Relaxed structures from a DFT study of these cases:
- a single Ir adatom on bare TiN(111), ending in Ti
- a 2-atom Ir cluster on bare TiN(111), ending in Ti
- a 3-atom Ir cluster on bare TiN(111), ending in Ti
- a 4-atom Ir cluster on bare TiN(111), ending in Ti
- a 5-atom Ir cluster on bare TiN(111), ending in Ti
- a 6-atom Ir cluster on bare TiN(111), ending in Ti

They can include metastable forms and reference structures, such as a clean host or a free molecule. Learned potentials proposed many of the starting structures, and made any amorphous part.

A slab (Ir3N36O12Ti48), relaxed in RPBE with the first 48 atoms held:
99
Lattice="10.3475 0 0 -5.1737 8.9612 0 0 0 26.7" pbc="T T F"
O 1.725 0 2
O 6.898 0 2
O -0.862 1.494 2
O 4.311 1.494 2
O 1.725 2.987 2
O 6.898 2.987 2
O -0.862 4.481 2
O 4.311 4.481 2
O -3.449 5.974 2
O 1.725 5.974 2
O -0.862 7.468 2
O 4.311 7.468 2
Ti 3.449 0 2.95
Ti 8.623 0 2.95
Ti 0.862 1.494 2.95
Ti 6.036 1.494 2.95
Ti -1.725 2.987 2.95
Ti 3.449 2.987 2.95
Ti 0.862 4.481 2.95
Ti 6.036 4.481 2.95
Ti -1.725 5.974 2.95
Ti 3.449 5.974 2.95
Ti -4.312 7.468 2.95
Ti 0.862 7.468 2.95
N 0 0 4.17
N 5.174 0 4.17
N 2.587 1.494 4.17
N 7.761 1.494 4.17
N 0 2.987 4.17
N 5.174 2.987 4.17
N -2.587 4.481 4.17
N 2.587 4.481 4.17
N 0 5.974 4.17
N 5.174 5.974 4.17
N -2.587 7.468 4.17
N 2.587 7.468 4.17
Ti 1.725 0 5.389
Ti 6.898 0 5.389
Ti -0.862 1.494 5.389
Ti 4.311 1.494 5.389
Ti 1.725 2.987 5.389
Ti 6.898 2.987 5.389
Ti -0.862 4.481 5.389
Ti 4.311 4.481 5.389
Ti -3.449 5.974 5.389
Ti 1.725 5.974 5.389
Ti -0.862 7.468 5.389
Ti 4.311 7.468 5.389
N 3.45 0.009 6.647
N 6.028 7.471 6.647
N 0.862 1.494 6.655
N 6.043 1.496 6.659
N -1.718 2.985 6.663
N 3.459 2.993 6.66
N 0.862 4.474 6.663
N 6.044 4.481 6.657
N -1.722 5.97 6.657
N 3.443 5.969 6.659
N 0.858 7.461 6.657
N 3.439 8.956 6.66
Ti 5.177 0.014 7.899
Ti 10.336 0.006 7.906
Ti 2.588 1.506 7.906
Ti 7.769 1.492 7.924
Ti 0.009 2.971 7.928
Ti 5.207 2.986 7.922
Ti -2.566 4.474 7.923
Ti 2.584 4.473 7.924
Ti -0.004 5.953 7.923
Ti 5.16 5.978 7.899
Ti 2.571 7.438 7.922
Ti -2.596 7.484 7.876
N 1.716 0.015 9.14
N 6.903 0 9.149
N 4.309 4.477 9.149
N -3.448 5.974 9.125
N -0.863 7.467 9.125
N 4.318 1.512 9.153
N 9.485 1.488 9.177
N 1.73 2.985 9.177
N 6.919 2.98 9.176
N -0.856 4.47 9.18
N 1.721 5.953 9.176
N 4.293 7.471 9.153
Ti 8.621 -0.001 10.304
Ti 0.87 1.48 10.291
Ti 3.451 2.988 10.304
Ti 8.611 2.991 10.28
Ti 0.865 4.493 10.28
Ti 6.004 4.52 10.336
Ti -4.291 7.435 10.323
Ti 0.844 7.515 10.336
Ti -1.706 8.927 10.323
Ti 6.002 1.434 10.359
Ti -1.766 6.046 10.383
Ti 3.517 5.974 10.358
Ir 5.324 5.942 12.15
Ir -0.048 8.815 12.15
Ir -2.585 7.463 12.177

A slab (Ir4N36O12Ti48), relaxed in PBEsol with the first 48 atoms held:
100
Lattice="10.3475 0 0 -5.1737 8.9612 0 0 0 26.7" pbc="T T F"
O 1.725 0 2
O 6.898 0 2
O -0.862 1.494 2
O 4.311 1.494 2
O 1.725 2.987 2
O 6.898 2.987 2
O -0.862 4.481 2
O 4.311 4.481 2
O -3.449 5.974 2
O 1.725 5.974 2
O -0.862 7.468 2
O 4.311 7.468 2
Ti 3.449 0 2.95
Ti 8.623 0 2.95
Ti 0.862 1.494 2.95
Ti 6.036 1.494 2.95
Ti -1.725 2.987 2.95
Ti 3.449 2.987 2.95
Ti 0.862 4.481 2.95
Ti 6.036 4.481 2.95
Ti -1.725 5.974 2.95
Ti 3.449 5.974 2.95
Ti -4.312 7.468 2.95
Ti 0.862 7.468 2.95
N 0 0 4.17
N 5.174 0 4.17
N 2.587 1.494 4.17
N 7.761 1.494 4.17
N 0 2.987 4.17
N 5.174 2.987 4.17
N -2.587 4.481 4.17
N 2.587 4.481 4.17
N 0 5.974 4.17
N 5.174 5.974 4.17
N -2.587 7.468 4.17
N 2.587 7.468 4.17
Ti 1.725 0 5.389
Ti 6.898 0 5.389
Ti -0.862 1.494 5.389
Ti 4.311 1.494 5.389
Ti 1.725 2.987 5.389
Ti 6.898 2.987 5.389
Ti -0.862 4.481 5.389
Ti 4.311 4.481 5.389
Ti -3.449 5.974 5.389
Ti 1.725 5.974 5.389
Ti -0.862 7.468 5.389
Ti 4.311 7.468 5.389
N 3.443 0.011 6.597
N 0.855 1.496 6.61
N 6.04 1.497 6.601
N -1.712 2.986 6.614
N 3.451 2.995 6.61
N 0.864 4.478 6.621
N 6.052 4.479 6.608
N -1.717 5.973 6.612
N 3.443 5.963 6.614
N 0.86 7.46 6.612
N 6.03 7.466 6.601
N 3.442 8.946 6.608
Ti 5.163 0.018 7.8
Ti 2.578 1.508 7.831
Ti 7.771 1.493 7.814
Ti 5.189 2.987 7.82
Ti -2.547 4.465 7.847
Ti 0.007 5.96 7.849
Ti 5.169 5.965 7.814
Ti 2.579 7.425 7.846
Ti -2.597 7.486 7.8
Ti 5.165 8.947 7.821
Ti 0.008 2.987 7.857
Ti 2.583 4.473 7.857
N 1.713 0.018 9.039
N 4.301 1.513 9.039
N 6.913 2.981 9.047
N -3.443 5.97 9.016
N -0.863 7.469 9.019
N 4.309 7.452 9.047
N 1.725 8.954 9.015
N -0.86 1.491 9.052
N 1.725 2.986 9.091
N -0.849 4.471 9.099
N 4.312 4.477 9.051
N 1.726 5.958 9.099
Ti 0.861 1.48 10.146
Ti 3.461 2.982 10.146
Ti 0.856 4.492 10.146
Ti 8.592 0.048 10.18
Ti 6.051 1.448 10.176
Ti 8.563 2.91 10.214
Ti 6.01 4.531 10.179
Ti -1.763 6.043 10.213
Ti 3.546 5.987 10.214
Ti -4.28 7.432 10.176
Ti 0.822 7.535 10.212
Ti -1.706 8.93 10.171
Ir 7.659 1.293 11.961
Ir 5.395 5.96 11.96
Ir -2.488 7.447 11.976
Ir -0.032 8.864 11.975

A slab (Ir4N36O12Ti48), relaxed in PBEsol with the first 48 atoms held:
100
Lattice="10.3475 0 0 -5.1737 8.9612 0 0 0 26.7" pbc="T T F"
O 1.725 0 2
O 6.898 0 2
O -0.862 1.494 2
O 4.311 1.494 2
O 1.725 2.987 2
O 6.898 2.987 2
O -0.862 4.481 2
O 4.311 4.481 2
O -3.449 5.974 2
O 1.725 5.974 2
O -0.862 7.468 2
O 4.311 7.468 2
Ti 3.449 0 2.95
Ti 8.623 0 2.95
Ti 0.862 1.494 2.95
Ti 6.036 1.494 2.95
Ti -1.725 2.987 2.95
Ti 3.449 2.987 2.95
Ti 0.862 4.481 2.95
Ti 6.036 4.481 2.95
Ti -1.725 5.974 2.95
Ti 3.449 5.974 2.95
Ti -4.312 7.468 2.95
Ti 0.862 7.468 2.95
N 0 0 4.17
N 5.174 0 4.17
N 2.587 1.494 4.17
N 7.761 1.494 4.17
N 0 2.987 4.17
N 5.174 2.987 4.17
N -2.587 4.481 4.17
N 2.587 4.481 4.17
N 0 5.974 4.17
N 5.174 5.974 4.17
N -2.587 7.468 4.17
N 2.587 7.468 4.17
Ti 1.725 0 5.389
Ti 6.898 0 5.389
Ti -0.862 1.494 5.389
Ti 4.311 1.494 5.389
Ti 1.725 2.987 5.389
Ti 6.898 2.987 5.389
Ti -0.862 4.481 5.389
Ti 4.311 4.481 5.389
Ti -3.449 5.974 5.389
Ti 1.725 5.974 5.389
Ti -0.862 7.468 5.389
Ti 4.311 7.468 5.389
N 3.431 0.004 6.609
N 8.621 0.005 6.605
N 0.847 1.501 6.615
N 6.041 1.495 6.605
N -1.716 3.002 6.614
N 3.457 2.968 6.609
N 0.877 4.486 6.606
N 6.049 4.471 6.615
N -1.728 5.99 6.606
N 3.462 5.96 6.609
N 0.866 7.474 6.599
N 6.015 7.464 6.609
Ti 5.154 0.021 7.801
Ti 2.546 1.492 7.846
Ti 7.764 1.498 7.824
Ti 0.026 3.031 7.839
Ti 5.188 2.966 7.85
Ti 2.614 4.438 7.833
Ti -2.562 4.526 7.839
Ti 5.193 5.938 7.847
Ti -0.002 5.971 7.813
Ti -2.638 7.47 7.834
Ti 2.615 7.461 7.802
Ti 10.322 0.002 7.85
N 9.476 1.486 9.04
N 6.897 2.976 9.036
N 1.752 5.953 8.967
N -0.894 7.48 8.967
N 1.659 0.005 9.073
N 6.905 0.012 9.055
N 4.315 1.497 9.061
N 1.724 2.993 9.1
N 4.349 4.426 9.074
N -0.822 4.55 9.085
N -3.444 5.976 9.102
N 4.312 7.474 9.062
Ti 3.451 0.005 10.124
Ti -1.724 2.99 10.073
Ti 3.47 2.966 10.149
Ti 3.454 5.979 10.124
Ti 0.866 7.474 10.144
Ti 0.802 1.506 10.159
Ti 6.079 4.431 10.162
Ti 0.923 4.551 10.163
Ti -1.693 6.061 10.163
Ti 6.006 7.475 10.15
Ti 6.058 1.396 10.381
Ti 3.349 8.936 10.384
Ir 7.883 1.742 11.98
Ir 2.342 7.048 11.954
Ir -0.246 8.529 11.954
Ir 6.921 0.045 13.369

A slab (Ir4N36O12Ti48, net moment 1.3 μB), relaxed in r2SCAN+rVV10 with the first 48 atoms held:
100
Lattice="10.3475 0 0 -5.1737 8.9612 0 0 0 26.7" pbc="T T F"
O 1.725 0 2
O 6.898 0 2
O -0.862 1.494 2
O 4.311 1.494 2
O 1.725 2.987 2
O 6.898 2.987 2
O -0.862 4.481 2
O 4.311 4.481 2
O -3.449 5.974 2
O 1.725 5.974 2
O -0.862 7.468 2
O 4.311 7.468 2
Ti 3.449 0 2.95
Ti 8.623 0 2.95
Ti 0.862 1.494 2.95
Ti 6.036 1.494 2.95
Ti -1.725 2.987 2.95
Ti 3.449 2.987 2.95
Ti 0.862 4.481 2.95
Ti 6.036 4.481 2.95
Ti -1.725 5.974 2.95
Ti 3.449 5.974 2.95
Ti -4.312 7.468 2.95
Ti 0.862 7.468 2.95
N 0 0 4.17
N 5.174 0 4.17
N 2.587 1.494 4.17
N 7.761 1.494 4.17
N 0 2.987 4.17
N 5.174 2.987 4.17
N -2.587 4.481 4.17
N 2.587 4.481 4.17
N 0 5.974 4.17
N 5.174 5.974 4.17
N -2.587 7.468 4.17
N 2.587 7.468 4.17
Ti 1.725 0 5.389
Ti 6.898 0 5.389
Ti -0.862 1.494 5.389
Ti 4.311 1.494 5.389
Ti 1.725 2.987 5.389
Ti 6.898 2.987 5.389
Ti -0.862 4.481 5.389
Ti 4.311 4.481 5.389
Ti -3.449 5.974 5.389
Ti 1.725 5.974 5.389
Ti -0.862 7.468 5.389
Ti 4.311 7.468 5.389
N 3.444 0.008 6.609
N 0.856 1.496 6.623
N 6.039 1.497 6.613
N -1.715 2.987 6.625
N 3.451 2.994 6.623
N 0.864 4.478 6.633
N 6.051 4.479 6.621
N -1.718 5.974 6.624
N 3.445 5.966 6.625
N 0.859 7.463 6.624
N 6.032 7.466 6.613
N 3.443 8.947 6.621
Ti 5.163 0.018 7.826
Ti 7.769 1.493 7.837
Ti 5.188 2.986 7.84
Ti 5.17 5.966 7.837
Ti -2.598 7.486 7.826
Ti 5.167 8.948 7.841
Ti 2.581 1.504 7.853
Ti 0.006 2.985 7.876
Ti -2.548 4.468 7.868
Ti 2.586 4.474 7.876
Ti 0.005 5.966 7.87
Ti 2.578 7.428 7.868
N -3.446 5.973 9.047
N 1.724 8.958 9.047
N 1.714 0.015 9.066
N -0.863 1.493 9.074
N 4.304 1.51 9.066
N 1.725 2.986 9.103
N 6.917 2.979 9.069
N -0.845 4.472 9.101
N 4.312 4.481 9.074
N 1.723 5.955 9.102
N 4.309 7.448 9.069
N -0.865 7.472 9.052
Ti 8.605 0.043 10.232
Ti 0.862 1.481 10.206
Ti 6.051 1.462 10.236
Ti 3.46 2.982 10.206
Ti 0.853 4.497 10.194
Ti 6.008 4.518 10.232
Ti -4.292 7.439 10.236
Ti -1.712 8.94 10.229
Ti 8.575 2.932 10.262
Ti -1.755 6.027 10.273
Ti 3.521 5.988 10.262
Ti 0.832 7.521 10.274
Ir 7.687 1.317 11.999
Ir 5.362 5.949 11.999
Ir -2.498 7.449 12.02
Ir -0.029 8.875 12.02

A slab (Ir4N36O12Ti48), relaxed in RPBE with the first 48 atoms held:
100
Lattice="10.3475 0 0 -5.1737 8.9612 0 0 0 26.7" pbc="T T F"
O 1.725 0 2
O 6.898 0 2
O -0.862 1.494 2
O 4.311 1.494 2
O 1.725 2.987 2
O 6.898 2.987 2
O -0.862 4.481 2
O 4.311 4.481 2
O -3.449 5.974 2
O 1.725 5.974 2
O -0.862 7.468 2
O 4.311 7.468 2
Ti 3.449 0 2.95
Ti 8.623 0 2.95
Ti 0.862 1.494 2.95
Ti 6.036 1.494 2.95
Ti -1.725 2.987 2.95
Ti 3.449 2.987 2.95
Ti 0.862 4.481 2.95
Ti 6.036 4.481 2.95
Ti -1.725 5.974 2.95
Ti 3.449 5.974 2.95
Ti -4.312 7.468 2.95
Ti 0.862 7.468 2.95
N 0 0 4.17
N 5.174 0 4.17
N 2.587 1.494 4.17
N 7.761 1.494 4.17
N 0 2.987 4.17
N 5.174 2.987 4.17
N -2.587 4.481 4.17
N 2.587 4.481 4.17
N 0 5.974 4.17
N 5.174 5.974 4.17
N -2.587 7.468 4.17
N 2.587 7.468 4.17
Ti 1.725 0 5.389
Ti 6.898 0 5.389
Ti -0.862 1.494 5.389
Ti 4.311 1.494 5.389
Ti 1.725 2.987 5.389
Ti 6.898 2.987 5.389
Ti -0.862 4.481 5.389
Ti 4.311 4.481 5.389
Ti -3.449 5.974 5.389
Ti 1.725 5.974 5.389
Ti -0.862 7.468 5.389
Ti 4.311 7.468 5.389
N 3.444 0.008 6.646
N 6.039 1.496 6.649
N 6.032 7.466 6.649
N 0.856 1.495 6.657
N -1.714 2.986 6.66
N 3.451 2.993 6.657
N 0.863 4.479 6.666
N 6.05 4.479 6.655
N -1.719 5.974 6.659
N 3.445 5.965 6.66
N 0.86 7.463 6.658
N 3.443 8.949 6.655
Ti 5.165 0.018 7.886
Ti 2.581 1.505 7.911
Ti 7.77 1.494 7.899
Ti 0.01 2.986 7.931
Ti 5.189 2.985 7.898
Ti -2.55 4.469 7.923
Ti 2.583 4.471 7.931
Ti 0.006 5.964 7.929
Ti 5.169 5.966 7.899
Ti 2.579 7.431 7.923
Ti -2.598 7.485 7.886
Ti 5.168 8.947 7.898
N 1.712 0.014 9.147
N 4.306 1.511 9.147
N -3.447 5.971 9.129
N -0.864 7.47 9.132
N 1.726 8.958 9.129
N -0.859 1.492 9.153
N 1.726 2.986 9.184
N 6.915 2.982 9.15
N -0.846 4.475 9.187
N 4.311 4.477 9.153
N 1.722 5.957 9.187
N 4.308 7.451 9.15
Ti 8.603 0.044 10.331
Ti 0.865 1.484 10.295
Ti 6.055 1.459 10.335
Ti 3.456 2.981 10.295
Ti 0.856 4.492 10.286
Ti 6.008 4.52 10.331
Ti -4.291 7.434 10.335
Ti -1.71 8.937 10.326
Ti 8.577 2.93 10.354
Ti -1.758 6.031 10.367
Ti 3.522 5.986 10.354
Ti 0.83 7.525 10.367
Ir 7.712 1.336 12.149
Ir 5.334 5.937 12.149
Ir -2.501 7.446 12.17
Ir -0.025 8.875 12.17

A slab (Ir4N36O12Ti48, net moment 4.2 μB), relaxed in r2SCAN+rVV10 with the first 48 atoms held:
100
Lattice="10.3475 0 0 -5.1737 8.9612 0 0 0 26.7" pbc="T T F"
O 1.725 0 2
O 6.898 0 2
O -0.862 1.494 2
O 4.311 1.494 2
O 1.725 2.987 2
O 6.898 2.987 2
O -0.862 4.481 2
O 4.311 4.481 2
O -3.449 5.974 2
O 1.725 5.974 2
O -0.862 7.468 2
O 4.311 7.468 2
Ti 3.449 0 2.95
Ti 8.623 0 2.95
Ti 0.862 1.494 2.95
Ti 6.036 1.494 2.95
Ti -1.725 2.987 2.95
Ti 3.449 2.987 2.95
Ti 0.862 4.481 2.95
Ti 6.036 4.481 2.95
Ti -1.725 5.974 2.95
Ti 3.449 5.974 2.95
Ti -4.312 7.468 2.95
Ti 0.862 7.468 2.95
N 0 0 4.17
N 5.174 0 4.17
N 2.587 1.494 4.17
N 7.761 1.494 4.17
N 0 2.987 4.17
N 5.174 2.987 4.17
N -2.587 4.481 4.17
N 2.587 4.481 4.17
N 0 5.974 4.17
N 5.174 5.974 4.17
N -2.587 7.468 4.17
N 2.587 7.468 4.17
Ti 1.725 0 5.389
Ti 6.898 0 5.389
Ti -0.862 1.494 5.389
Ti 4.311 1.494 5.389
Ti 1.725 2.987 5.389
Ti 6.898 2.987 5.389
Ti -0.862 4.481 5.389
Ti 4.311 4.481 5.389
Ti -3.449 5.974 5.389
Ti 1.725 5.974 5.389
Ti -0.862 7.468 5.389
Ti 4.311 7.468 5.389
N 3.434 0.004 6.621
N 8.619 0.005 6.618
N 0.848 1.5 6.629
N 6.042 1.492 6.618
N -1.718 2.999 6.627
N 3.457 2.969 6.625
N 0.874 4.487 6.619
N 6.048 4.472 6.629
N -1.725 5.987 6.619
N 3.461 5.963 6.622
N 0.867 7.476 6.613
N 6.016 7.465 6.625
Ti 5.153 0.022 7.824
Ti 7.764 1.499 7.849
Ti 0 5.973 7.836
Ti 2.616 7.46 7.824
Ti 10.319 0.004 7.876
Ti 2.55 1.489 7.862
Ti 0.024 3.028 7.856
Ti 5.191 2.965 7.875
Ti 2.61 4.444 7.852
Ti -2.564 4.523 7.856
Ti 5.189 5.94 7.863
Ti -2.631 7.469 7.852
N 1.755 5.954 8.995
N -0.895 7.483 8.995
N 1.662 0.007 9.08
N 6.903 0.008 9.101
N 4.311 1.492 9.087
N 9.474 1.491 9.068
N 1.726 2.993 9.103
N 6.903 2.976 9.065
N 4.349 4.43 9.081
N -0.825 4.545 9.086
N -3.445 5.978 9.104
N 4.309 7.469 9.089
Ti -1.715 3.003 10.128
Ti 3.436 0.007 10.181
Ti 0.809 1.508 10.217
Ti 3.47 2.977 10.203
Ti 6.077 4.438 10.22
Ti 0.913 4.547 10.225
Ti 3.463 5.967 10.18
Ti -1.692 6.05 10.226
Ti 0.859 7.461 10.206
Ti 6.016 7.48 10.204
Ti 6.05 1.409 10.448
Ti 3.364 8.936 10.454
Ir 7.883 1.746 12.022
Ir 2.353 7.053 11.997
Ir -0.247 8.54 11.997
Ir 6.923 0.048 13.431

A slab (Ir4N36O12Ti48, net moment 0.6 μB), relaxed in RPBE with the first 48 atoms held:
100
Lattice="10.3475 0 0 -5.1737 8.9612 0 0 0 26.7" pbc="T T F"
O 1.725 0 2
O 6.898 0 2
O -0.862 1.494 2
O 4.311 1.494 2
O 1.725 2.987 2
O 6.898 2.987 2
O -0.862 4.481 2
O 4.311 4.481 2
O -3.449 5.974 2
O 1.725 5.974 2
O -0.862 7.468 2
O 4.311 7.468 2
Ti 3.449 0 2.95
Ti 8.623 0 2.95
Ti 0.862 1.494 2.95
Ti 6.036 1.494 2.95
Ti -1.725 2.987 2.95
Ti 3.449 2.987 2.95
Ti 0.862 4.481 2.95
Ti 6.036 4.481 2.95
Ti -1.725 5.974 2.95
Ti 3.449 5.974 2.95
Ti -4.312 7.468 2.95
Ti 0.862 7.468 2.95
N 0 0 4.17
N 5.174 0 4.17
N 2.587 1.494 4.17
N 7.761 1.494 4.17
N 0 2.987 4.17
N 5.174 2.987 4.17
N -2.587 4.481 4.17
N 2.587 4.481 4.17
N 0 5.974 4.17
N 5.174 5.974 4.17
N -2.587 7.468 4.17
N 2.587 7.468 4.17
Ti 1.725 0 5.389
Ti 6.898 0 5.389
Ti -0.862 1.494 5.389
Ti 4.311 1.494 5.389
Ti 1.725 2.987 5.389
Ti 6.898 2.987 5.389
Ti -0.862 4.481 5.389
Ti 4.311 4.481 5.389
Ti -3.449 5.974 5.389
Ti 1.725 5.974 5.389
Ti -0.862 7.468 5.389
Ti 4.311 7.468 5.389
N 0.867 7.475 6.648
N 3.435 0.004 6.657
N 8.619 0.004 6.654
N 0.848 1.499 6.661
N 6.041 1.492 6.654
N -1.718 2.999 6.661
N 3.457 2.969 6.656
N 0.875 4.487 6.653
N 6.048 4.471 6.662
N -1.726 5.988 6.653
N 3.46 5.964 6.657
N 6.016 7.465 6.657
Ti 5.155 0.018 7.888
Ti 10.321 0.003 7.932
Ti 2.546 1.491 7.922
Ti 7.764 1.499 7.908
Ti 0.024 3.031 7.915
Ti 5.189 2.967 7.932
Ti 2.614 4.439 7.91
Ti -2.562 4.525 7.915
Ti 5.192 5.938 7.923
Ti -0.001 5.972 7.895
Ti -2.636 7.471 7.91
Ti 2.612 7.461 7.888
N 9.478 1.491 9.146
N 6.9 2.98 9.144
N 1.75 5.954 9.078
N -0.893 7.48 9.077
N 1.659 0.005 9.167
N 6.904 0.009 9.177
N 4.312 1.494 9.164
N 1.724 2.992 9.19
N 4.349 4.426 9.167
N -0.823 4.548 9.177
N -3.445 5.976 9.192
N 4.311 7.47 9.165
Ti -1.718 2.998 10.218
Ti 3.437 0.007 10.271
Ti 0.805 1.507 10.308
Ti 3.469 2.966 10.294
Ti 6.077 4.436 10.309
Ti 0.92 4.543 10.309
Ti 3.462 5.968 10.271
Ti -1.698 6.056 10.31
Ti 0.864 7.471 10.319
Ti 6.007 7.474 10.295
Ti 6.057 1.405 10.549
Ti 3.358 8.938 10.553
Ir 7.893 1.754 12.182
Ir 2.367 7.041 12.151
Ir -0.264 8.547 12.151
Ir 6.924 0.051 13.635

A slab (Ir5N36O12Ti48), relaxed in PBEsol with the first 48 atoms held:
101
Lattice="10.3475 0 0 -5.1737 8.9612 0 0 0 26.7" pbc="T T F"
O 1.725 0 2
O 6.898 0 2
O -0.862 1.494 2
O 4.311 1.494 2
O 1.725 2.987 2
O 6.898 2.987 2
O -0.862 4.481 2
O 4.311 4.481 2
O -3.449 5.974 2
O 1.725 5.974 2
O -0.862 7.468 2
O 4.311 7.468 2
Ti 3.449 0 2.95
Ti 8.623 0 2.95
Ti 0.862 1.494 2.95
Ti 6.036 1.494 2.95
Ti -1.725 2.987 2.95
Ti 3.449 2.987 2.95
Ti 0.862 4.481 2.95
Ti 6.036 4.481 2.95
Ti -1.725 5.974 2.95
Ti 3.449 5.974 2.95
Ti -4.312 7.468 2.95
Ti 0.862 7.468 2.95
N 0 0 4.17
N 5.174 0 4.17
N 2.587 1.494 4.17
N 7.761 1.494 4.17
N 0 2.987 4.17
N 5.174 2.987 4.17
N -2.587 4.481 4.17
N 2.587 4.481 4.17
N 0 5.974 4.17
N 5.174 5.974 4.17
N -2.587 7.468 4.17
N 2.587 7.468 4.17
Ti 1.725 0 5.389
Ti 6.898 0 5.389
Ti -0.862 1.494 5.389
Ti 4.311 1.494 5.389
Ti 1.725 2.987 5.389
Ti 6.898 2.987 5.389
Ti -0.862 4.481 5.389
Ti 4.311 4.481 5.389
Ti -3.449 5.974 5.389
Ti 1.725 5.974 5.389
Ti -0.862 7.468 5.389
Ti 4.311 7.468 5.389
N 8.627 0.013 6.599
N 0.867 1.504 6.606
N 6.042 1.486 6.606
N -1.725 2.996 6.617
N 3.453 2.978 6.601
N 0.856 4.483 6.604
N 6.04 4.476 6.61
N -1.733 5.976 6.615
N 3.458 5.976 6.605
N -4.307 7.474 6.609
N 0.854 7.468 6.605
N -1.728 8.956 6.617
Ti 0.006 0.03 7.825
Ti 2.586 1.49 7.832
Ti 7.76 1.498 7.832
Ti 0.007 2.99 7.84
Ti 5.182 2.96 7.825
Ti 2.587 4.462 7.792
Ti -0.022 5.975 7.827
Ti 5.199 5.973 7.813
Ti 2.586 7.489 7.789
Ti 0.006 8.959 7.839
Ti -2.596 4.498 7.853
Ti -2.595 7.452 7.856
N 6.893 0.016 9.042
N 1.719 2.974 9.043
N 4.32 4.471 9.003
N 1.728 5.976 8.997
N 4.319 7.481 9.005
N 1.726 0.005 9.057
N -0.859 1.518 9.06
N 4.314 1.47 9.061
N 6.901 2.985 9.056
N -0.873 4.479 9.059
N -3.44 5.975 9.088
N -0.872 7.473 9.058
Ti 0.831 1.439 10.225
Ti 6.004 1.558 10.225
Ti -1.726 3 10.162
Ti 3.46 3.027 10.162
Ti 5.997 4.437 10.177
Ti 0.9 4.505 10.202
Ti -1.637 5.979 10.213
Ti 3.405 5.977 10.182
Ti 0.901 7.451 10.202
Ti 5.998 7.519 10.179
Ti 3.458 8.93 10.163
Ti -1.725 8.953 10.164
Ir 5.061 3.169 11.954
Ir 2.649 4.572 11.995
Ir 0.277 5.978 11.997
Ir 2.652 7.381 11.997
Ir 5.056 8.786 11.953

A slab (Ir5N36O12Ti48), relaxed in PBEsol with the first 48 atoms held:
101
Lattice="10.3475 0 0 -5.1737 8.9612 0 0 0 26.7" pbc="T T F"
O 1.725 0 2
O 6.898 0 2
O -0.862 1.494 2
O 4.311 1.494 2
O 1.725 2.987 2
O 6.898 2.987 2
O -0.862 4.481 2
O 4.311 4.481 2
O -3.449 5.974 2
O 1.725 5.974 2
O -0.862 7.468 2
O 4.311 7.468 2
Ti 3.449 0 2.95
Ti 8.623 0 2.95
Ti 0.862 1.494 2.95
Ti 6.036 1.494 2.95
Ti -1.725 2.987 2.95
Ti 3.449 2.987 2.95
Ti 0.862 4.481 2.95
Ti 6.036 4.481 2.95
Ti -1.725 5.974 2.95
Ti 3.449 5.974 2.95
Ti -4.312 7.468 2.95
Ti 0.862 7.468 2.95
N 0 0 4.17
N 5.174 0 4.17
N 2.587 1.494 4.17
N 7.761 1.494 4.17
N 0 2.987 4.17
N 5.174 2.987 4.17
N -2.587 4.481 4.17
N 2.587 4.481 4.17
N 0 5.974 4.17
N 5.174 5.974 4.17
N -2.587 7.468 4.17
N 2.587 7.468 4.17
Ti 1.725 0 5.389
Ti 6.898 0 5.389
Ti -0.862 1.494 5.389
Ti 4.311 1.494 5.389
Ti 1.725 2.987 5.389
Ti 6.898 2.987 5.389
Ti -0.862 4.481 5.389
Ti 4.311 4.481 5.389
Ti -3.449 5.974 5.389
Ti 1.725 5.974 5.389
Ti -0.862 7.468 5.389
Ti 4.311 7.468 5.389
N 3.444 0.011 6.613
N 8.63 0 6.601
N 0.87 1.496 6.618
N 6.041 1.494 6.604
N -1.709 2.986 6.611
N 3.444 2.983 6.618
N 0.864 4.479 6.617
N 6.033 4.475 6.601
N -1.726 5.981 6.599
N 3.443 5.961 6.611
N 0.859 7.473 6.599
N 6.034 7.464 6.605
Ti 0.012 0.002 7.823
Ti 5.179 0.002 7.825
Ti 7.78 1.479 7.814
Ti 5.167 2.978 7.822
Ti -2.586 4.49 7.801
Ti -0.012 5.994 7.814
Ti 5.177 5.952 7.813
Ti -2.59 7.464 7.825
Ti 2.578 7.471 7.801
Ti 2.58 1.506 7.866
Ti 0.028 2.968 7.856
Ti 2.589 4.447 7.856
N 6.907 2.989 9.016
N -0.859 4.481 9.025
N -3.443 5.974 9.037
N 1.724 5.972 9.024
N -0.873 7.488 9.047
N 4.307 7.463 9.016
N 1.723 8.957 9.037
N 1.729 0.004 9.062
N -0.853 1.49 9.063
N 4.307 1.492 9.062
N 1.734 2.971 9.118
N 4.312 4.471 9.063
Ti 0.804 1.421 10.218
Ti 6.02 1.543 10.176
Ti 3.546 3.004 10.217
Ti -1.76 3.056 10.202
Ti 0.833 4.537 10.206
Ti 6.072 4.462 10.177
Ti -1.702 5.944 10.186
Ti 3.411 6.041 10.203
Ti 0.881 7.436 10.185
Ti 6.006 7.508 10.176
Ti 3.451 8.922 10.177
Ti -1.721 8.956 10.152
Ir 5.414 2.974 11.959
Ir -2.469 4.454 11.973
Ir 0.049 5.887 11.973
Ir 2.55 7.349 11.973
Ir 5.063 8.741 11.96
